Relaxed crystal structures

SnO (P4/nmm), relaxed in r2SCAN:
{"group": "P4/nmm", "origin": 1, "cell": {"a": 3.808, "c": 4.938}, "sites": [["Sn", "2c", 0, 0.5, 0.2323], ["O", "2a", 0, 0, 0]]}

SnO (P4/nmm), relaxed in PBEsol:
{"group": "P4/nmm", "origin": 1, "cell": {"a": 3.805, "c": 4.749}, "sites": [["Sn", "2c", 0, 0.5, 0.2425], ["O", "2a", 0, 0, 0]]}

PbO (P4/nmm), relaxed in r2SCAN:
{"group": "P4/nmm", "origin": 1, "cell": {"a": 3.987, "c": 5.333}, "sites": [["Pb", "2c", 0, 0.5, 0.2227], ["O", "2a", 0, 0, 0]]}

PbO (Pbcm), relaxed in r2SCAN:
{"group": "Pbcm", "cell": {"a": 6.158, "b": 5.644, "c": 4.718}, "sites": [["Pb", "4d", 0.2203, -0.0164, 0.25], ["O", "4d", -0.126, 0.0969, 0.25]]}

PbO (R3), relaxed in r2SCAN:
{"group": "R3", "cell": {"a": 7.89, "c": 9.237}, "sites": [["Pb", "3a", 0, 0, 0], ["Pb", "9b", 0.0172, 0.4993, 0.0078], ["O", "3a", 0, 0, 0.3978], ["O", "9b", 0.0922, 0.4241, 0.794]]}

PbO (Ibam), relaxed in r2SCAN:
{"group": "Ibam", "cell": {"a": 12.384, "b": 5.663, "c": 4.721}, "sites": [["Pb", "8j", 0.3593, 0.2332, 0], ["O", "8j", 0.1876, 0.347, 0]]}

PtO (P42/mmc), relaxed in r2SCAN:
{"group": "P4_2/mmc", "cell": {"a": 3.125, "c": 5.276}, "sites": [["Pt", "2c", 0, 0.5, 0], ["O", "2e", 0, 0, 0.25]]}

PdO (P42/mmc), relaxed in r2SCAN:
{"group": "P4_2/mmc", "cell": {"a": 3.054, "c": 5.365}, "sites": [["Pd", "2c", 0, 0.5, 0], ["O", "2e", 0, 0, 0.25]]}

GeO (R3), relaxed in r2SCAN:
{"group": "R3", "cell": {"a": 7.149, "c": 8.207}, "sites": [["Ge", "3a", 0, 0, 0], ["Ge", "9b", 0.0256, 0.4907, 0.0094], ["O", "3a", 0, 0, 0.3788], ["O", "9b", 0.0867, 0.4402, 0.7871]]}
